Relaxed surfaces of Cu2MgSiSe4 (Pmn21)

Miller indices refer to the conventional cell with roughly a = 8.0 Å, b = 6.8 Å, c = 6.5 Å. A slab's termination, or an adsorbate's site, needn't be the most stable one. Unless it was free, the lattice is the bulk crystal's, which may come from another functional.

A (010) slab (8 Cu, 4 Mg, 16 Se and 4 Si atoms), relaxed in r2SCAN:
32
Lattice="6.5146 0 0 0 7.9555 0 0 0 25.7233" pbc="T T F"
Se 0.833 1.838 7.081
Se 0.833 6.117 7.081
Cu 3.023 1.979 7.862
Cu 3.023 5.977 7.862
Se 4.29 0 8.017
Si 0.105 0 8.228
Mg 0.209 3.978 8.405
Se 4.081 3.978 8.521
Se 0.754 0 10.443
Mg 3.361 0 10.446
Si 3.354 3.978 10.709
Se 1.059 3.978 10.819
Cu 0.04 1.96 11.653
Cu 0.04 5.995 11.653
Se 4.154 2.118 11.786
Se 4.154 5.838 11.786
Se 0.897 1.86 13.938
Se 0.897 6.095 13.938
Cu 3.297 2.017 14.07
Cu 3.297 5.938 14.07
Se 4.316 0 14.904
Si 0.097 0 15.014
Mg 0.103 3.978 15.277
Se 4.011 3.978 15.28
Se 0.823 0 17.202
Mg 3.466 0 17.318
Si 3.362 3.978 17.495
Se 1.033 3.978 17.706
Cu 6.28 1.999 17.861
Cu 6.28 5.956 17.861
Se 4.09 2.139 18.642
Se 4.09 5.816 18.642

A (120) slab (16 Cu, 8 Mg, 32 Se and 8 Si atoms), relaxed in r2SCAN:
64
Lattice="6.5146 0 0 0 17.2958 0 0 0 27.8144" pbc="T T F"
Se 0.919 16.607 7.174
Se 3.964 2.063 7.435
Cu 3.133 17.192 7.801
Mg 6.2 1.231 8.28
Se 0.88 13.197 8.602
Se 4.332 15.329 8.645
Si 0.155 15.324 8.89
Cu 3.074 13.475 9.353
Si 3.347 2.862 9.491
Se 1.026 2.97 9.539
Se 4.045 4.992 9.687
Se 0.867 9.389 10.215
Cu 6.25 4.786 10.333
Mg 0.217 11.827 10.685
Se 4.1 11.895 10.775
Cu 3.062 9.776 10.912
Se 0.738 16.341 10.889
Mg 3.351 16.3 10.874
Cu 0.028 1.405 11.095
Se 4.131 1.482 11.197
Cu 3.402 5.803 11.836
Se 0.976 6.103 11.81
Se 4.326 8.061 11.892
Si 0.11 8.231 12.026
Si 3.369 12.788 12.77
Cu 0.055 15.033 12.794
Se 1.075 12.854 12.86
Se 4.168 14.925 12.96
Se 0.905 2.105 13.294
Cu 3.308 2.272 13.357
Mg 0.13 4.597 13.738
Se 4.048 4.534 13.766
Se 0.791 9.103 14.049
Mg 3.387 9.04 14.077
Cu 0.051 11.365 14.458
Se 4.162 11.531 14.52
Se 0.91 16.007 14.855
Si 0.112 0.849 15.044
Se 4.332 0.782 14.955
Cu 3.312 15.899 15.02
Si 3.367 5.406 15.789
Se 1.068 5.576 15.922
Se 4.233 7.534 16.005
Cu 0.145 7.834 15.979
Se 0.873 12.154 16.618
Cu 3.285 12.232 16.719
Cu 6.319 3.86 16.902
Mg 0.094 14.633 16.94
Se 3.996 14.592 16.925
Se 0.843 1.741 17.04
Mg 3.475 1.81 17.13
Cu 2.993 8.851 17.481
Se 4.125 4.247 17.599
Se 0.787 8.644 18.127
Se 4.284 10.666 18.275
Si 0.089 10.775 18.323
Cu 6.332 0.162 18.462
Si 3.412 15.609 18.925
Se 4.137 0.44 19.212
Se 1.074 15.603 19.169
Mg 2.943 12.406 19.535
Cu 6.39 13.741 20.013
Se 0.707 11.574 20.379
Se 4.176 14.325 20.641

A (110) slab (8 Cu, 4 Mg, 16 Se and 4 Si atoms), relaxed in r2SCAN:
32
Lattice="6.5146 0 0 0 10.4535 0 0 0 23.6503" pbc="T T F"
Se 3.991 0.303 7.125
Se 0.947 8.055 7.615
Cu 3.166 8.767 8.068
Mg 6.252 10.22 8.117
Se 4.063 3.773 8.33
Si 3.373 1.693 8.835
Se 1.054 1.798 8.817
Cu 6.248 3.736 9.061
Se 4.358 7.291 9.471
Si 0.148 7.428 9.649
Se 1 5.368 10.146
Cu 3.436 5.137 10.172
Cu 0.04 0.841 10.794
Se 4.147 0.935 10.896
Mg 3.368 8.914 11.214
Se 0.771 8.979 11.244
Se 4.029 4.502 12.406
Mg 0.111 4.566 12.437
Se 0.889 2.092 12.754
Cu 3.298 2.186 12.857
Se 4.257 8.113 13.505
Cu 0.178 8.344 13.478
Si 3.406 6.053 14.001
Se 1.101 6.189 14.179
Cu 2.99 9.745 14.59
Se 4.311 1.229 14.833
Si 0.115 1.334 14.815
Se 0.806 9.708 15.32
Mg 2.994 3.261 15.533
Cu 6.423 4.714 15.582
Se 4.204 5.426 16.036
Se 0.734 2.725 16.525
